Relaxed structures: Pm-3m CoAl(110) on Fddd TiSi2(111)

4 cells of CoAl(110) on 2 of TiSi2(111), with [1-1-1] along [10-1]; the film is strained by +4.1% and −3.7% in the plane and −0.4% along its normal. The learned potential PET-MAD placed the film on the substrate, for up to three pairs of terminations. DFT then relaxed up to 6 Å on each side of the interface, with the rest of the substrate held and the rest of the film rigid, and the same atoms of each slab alone.

The interface (24 Al, 24 Co, 32 Si and 16 Ti atoms), relaxed in r2SCAN+rVV10:
96
Lattice="1.1995 4.729 0 -9.513 0 0 0 0 38.4" pbc="T T F"
Si -5.919 3.969 6.521
Si -1.162 3.969 6.521
Si -4.622 2.034 7.099
Si 0.135 2.034 7.099
Ti -8.252 4.309 7.444
Ti -3.495 4.309 7.444
Ti -7.077 1.538 8.244
Ti -2.32 1.538 8.244
Si -5.832 3.755 8.856
Si -1.075 3.755 8.856
Si -4.668 0.939 9.586
Si 0.089 0.939 9.586
Si -8.295 3.168 9.858
Si -3.538 3.168 9.858
Si -7.139 0.415 10.832
Si -2.382 0.415 10.832
Ti -5.882 2.582 11.142
Ti -1.125 2.582 11.142
Ti -8.272 4.511 12.049
Ti -3.515 4.511 12.049
Si -8.251 1.989 12.373
Si -3.495 1.989 12.373
Si -5.873 3.903 13.302
Si -1.116 3.903 13.302
Si -5.935 1.402 13.583
Si -1.179 1.402 13.583
Si -8.313 3.315 14.512
Si -3.557 3.315 14.512
Ti -8.293 0.793 14.836
Ti -3.536 0.793 14.836
Ti -5.932 2.736 15.768
Ti -1.184 2.714 15.758
Si -1.127 0.16 16.019
Si -5.893 0.215 16.061
Si -3.505 2.094 16.983
Si -8.292 2.14 17.052
Si -7.199 4.369 17.297
Si -2.405 4.355 17.306
Si -1.212 1.521 18.008
Si -6.007 1.51 18.221
Ti -4.809 3.666 18.371
Ti 0.002 3.775 18.753
Ti -8.283 0.922 19.488
Ti -3.563 1.022 19.496
Si -2.783 3.362 19.926
Si -7.176 3.166 19.962
Si -0.98 1.784 20.242
Si -5.981 0.232 20.364
Co 0.503 2.73 21.819
Al -4.326 2.759 21.948
Co -6.292 4.028 21.94
Al -1.417 4.119 21.9
Al -0.065 0.357 21.977
Co -2.223 1.759 22.005
Co -4.724 0.423 22.075
Al -6.897 1.677 22.062
Al -0.795 2.252 23.925
Co -0.19 4.608 23.942
Co -8.247 1.049 23.957
Al -3.46 1.08 24.007
Co -5.564 2.246 23.989
Al -7.646 3.412 23.956
Co -2.863 3.444 23.967
Al -4.953 4.598 23.98
Al -0.06 0.469 25.945
Co -2.127 1.651 25.946
Co 0.534 2.833 25.931
Co -6.299 4.015 25.943
Al -1.539 4.014 25.944
Co -4.816 0.482 25.955
Al -6.903 1.651 25.953
Al -4.205 2.847 25.952
Co -8.233 1.064 27.928
Al -3.477 1.063 27.934
Co -5.555 2.246 27.928
Al -0.799 2.245 27.934
Al -7.634 3.428 27.934
Co -2.876 3.428 27.928
Al -4.956 4.61 27.934
Co -0.198 4.611 27.928
Co -4.816 0.472 29.872
Al -0.06 0.472 29.915
Al -6.895 1.654 29.915
Co -2.138 1.655 29.872
Al -4.217 2.837 29.915
Co 0.54 2.837 29.872
Co -6.295 4.019 29.872
Al -1.539 4.019 29.915
Co -8.234 1.064 31.801
Co -5.556 2.246 31.801
Co -2.878 3.429 31.801
Co -0.2 4.611 31.801
Al -3.478 1.066 31.948
Al -0.799 2.248 31.948
Al -7.634 3.43 31.948
Al -4.956 4.613 31.948

The strained slab of Pm-3m CoAl(110) alone (24 Al and 24 Co atoms), relaxed in r2SCAN+rVV10:
48
Lattice="1.1995 4.729 0 -9.513 0 0 0 0 23.04" pbc="T T F"
Al -0.074 0.478 6.459
Al -6.908 1.661 6.459
Al -4.231 2.843 6.459
Al -1.552 4.026 6.459
Co -4.83 0.479 6.638
Co -2.152 1.661 6.638
Co 0.526 2.843 6.638
Co -6.309 4.026 6.638
Al -3.491 1.069 8.534
Al -0.813 2.252 8.534
Al -7.648 3.434 8.534
Al -4.97 4.616 8.534
Co -8.248 1.069 8.562
Co -5.57 2.252 8.562
Co -2.892 3.434 8.562
Co -0.214 4.616 8.562
Co -4.831 0.478 10.53
Al -0.074 0.478 10.522
Al -6.909 1.66 10.522
Co -2.153 1.66 10.53
Al -4.231 2.843 10.522
Co 0.525 2.843 10.53
Co -6.309 4.025 10.53
Al -1.553 4.025 10.522
Co -8.248 1.069 12.506
Al -3.493 1.068 12.511
Co -5.57 2.251 12.506
Al -0.814 2.251 12.511
Al -7.649 3.433 12.511
Co -2.892 3.433 12.506
Al -4.971 4.615 12.511
Co -0.213 4.616 12.506
Co -4.831 0.478 14.449
Co -2.153 1.66 14.449
Co 0.525 2.842 14.449
Co -6.31 4.024 14.449
Al -0.075 0.477 14.493
Al -6.91 1.66 14.493
Al -4.232 2.842 14.493
Al -1.554 4.024 14.493
Co -8.249 1.069 16.378
Co -5.571 2.252 16.378
Co -2.893 3.434 16.378
Co -0.215 4.616 16.378
Al -3.493 1.071 16.526
Al -0.815 2.254 16.526
Al -7.649 3.436 16.526
Al -4.971 4.618 16.526
